Relaxed surfaces of Ta5Cr2C5 (I4/mmm)

Miller indices refer to the conventional cell with roughly a = 3.1 Å, c = 28.0 Å. A slab's termination, or an adsorbate's site, needn't be the most stable one. Unless it was free, the lattice is the bulk crystal's, which may come from another functional.

A (001) slab (10 C, 4 Cr and 10 Ta atoms, net moment 0.4 μB), relaxed in r2SCAN with the first 15 atoms held:
24
Lattice="3.1421 0 0 0 3.1421 0 0 0 40.6448" pbc="T T F"
Cr 1.571 1.571 12.795
Ta 0 0 14.788
C 1.571 1.571 14.777
C 0 0 16.972
Ta 1.571 1.571 16.974
Ta 0 0 19.206
C 1.571 1.571 19.206
C 0 0 21.441
Ta 1.571 1.571 21.439
Ta 0 0 23.624
C 1.571 1.571 23.635
Cr 1.571 1.571 25.617
Cr 0 0 26.784
C 0 0 28.766
Ta 1.571 1.571 28.777
C 1.571 1.571 7.424
Ta 0 0 7.581
C 0 0 9.61
Ta 1.571 1.571 9.737
Cr 0 0 11.599
Ta 0 0 30.932
C 1.571 1.571 30.976
Ta 1.571 1.571 33.061
C 0 0 33.267

A (110) slab (50 C, 20 Cr and 50 Ta atoms), relaxed in r2SCAN:
120
Lattice="4.4436 0 0 0 27.9773 0 0 0 23.7872" pbc="T T F"
C 0 0 7.355
C 2.222 2.228 7.363
C 0 4.403 7.361
C 2.222 9.586 7.361
C 0 11.761 7.363
C 2.222 13.989 7.355
C 0 16.216 7.363
C 2.222 18.391 7.361
C 0 23.575 7.361
C 2.222 25.75 7.363
Ta 2.222 0 7.565
Ta 0 2.207 7.567
Ta 2.222 4.343 7.571
Cr 0 6.393 7.596
Cr 2.222 7.595 7.596
Ta 0 9.645 7.571
Ta 2.222 11.781 7.567
Ta 0 13.989 7.565
Ta 2.222 16.196 7.567
Ta 0 18.332 7.571
Cr 2.222 20.382 7.596
Cr 0 21.584 7.596
Ta 2.222 23.634 7.571
Ta 0 25.77 7.567
Ta 0 0 9.68
C 2.222 0 9.665
C 0 2.227 9.67
Ta 2.222 2.214 9.677
Ta 0 4.425 9.708
C 2.222 4.417 9.656
Cr 2.222 6.435 9.732
Cr 0 7.554 9.732
C 0 9.571 9.656
Ta 2.222 9.564 9.708
Ta 0 11.775 9.677
C 2.222 11.762 9.67
C 0 13.989 9.665
Ta 2.222 13.989 9.68
Ta 0 16.202 9.677
C 2.222 16.215 9.67
C 0 18.406 9.656
Ta 2.222 18.413 9.708
Cr 0 20.424 9.732
Cr 2.222 21.542 9.732
Ta 0 23.553 9.708
C 2.222 23.56 9.656
C 0 25.751 9.67
Ta 2.222 25.764 9.677
C 0 0 11.894
Ta 2.222 0 11.894
Ta 0 2.223 11.894
C 2.222 2.233 11.894
C 0 4.419 11.894
Ta 2.222 4.413 11.894
Cr 0 6.412 11.894
Cr 2.222 7.577 11.894
Ta 0 9.576 11.894
C 2.222 9.569 11.894
C 0 11.755 11.894
Ta 2.222 11.765 11.894
Ta 0 13.989 11.894
C 2.222 13.989 11.894
C 0 16.222 11.894
Ta 2.222 16.212 11.894
Ta 0 18.402 11.894
C 2.222 18.408 11.894
Cr 2.222 20.401 11.894
Cr 0 21.565 11.894
C 0 23.558 11.894
Ta 2.222 23.564 11.894
C 2.222 25.744 11.894
Ta 0 25.754 11.894
Ta 0 0 14.108
C 2.222 0 14.123
C 0 2.227 14.117
Ta 2.222 2.214 14.11
Ta 0 4.425 14.079
C 2.222 4.417 14.131
Cr 2.222 6.435 14.055
Cr 0 7.554 14.055
C 0 9.571 14.131
Ta 2.222 9.564 14.079
Ta 0 11.775 14.11
C 2.222 11.762 14.117
C 0 13.989 14.123
Ta 2.222 13.989 14.108
Ta 0 16.202 14.11
C 2.222 16.215 14.117
C 0 18.406 14.131
Ta 2.222 18.413 14.079
Cr 0 20.424 14.055
Cr 2.222 21.542 14.055
Ta 0 23.553 14.079
C 2.222 23.56 14.131
C 0 25.751 14.117
Ta 2.222 25.764 14.11
Ta 2.222 0 16.222
Ta 0 2.207 16.22
Ta 2.222 4.343 16.216
Cr 0 6.393 16.191
Cr 2.222 7.595 16.191
Ta 0 9.645 16.216
Ta 2.222 11.781 16.22
Ta 0 13.989 16.222
Ta 2.222 16.196 16.22
Ta 0 18.332 16.216
Cr 2.222 20.382 16.191
Cr 0 21.584 16.191
Ta 2.222 23.634 16.216
Ta 0 25.77 16.22
C 0 0 16.432
C 2.222 2.228 16.424
C 0 4.403 16.426
C 2.222 9.586 16.426
C 0 11.761 16.424
C 2.222 13.989 16.432
C 0 16.216 16.424
C 2.222 18.391 16.426
C 0 23.575 16.426
C 2.222 25.75 16.424
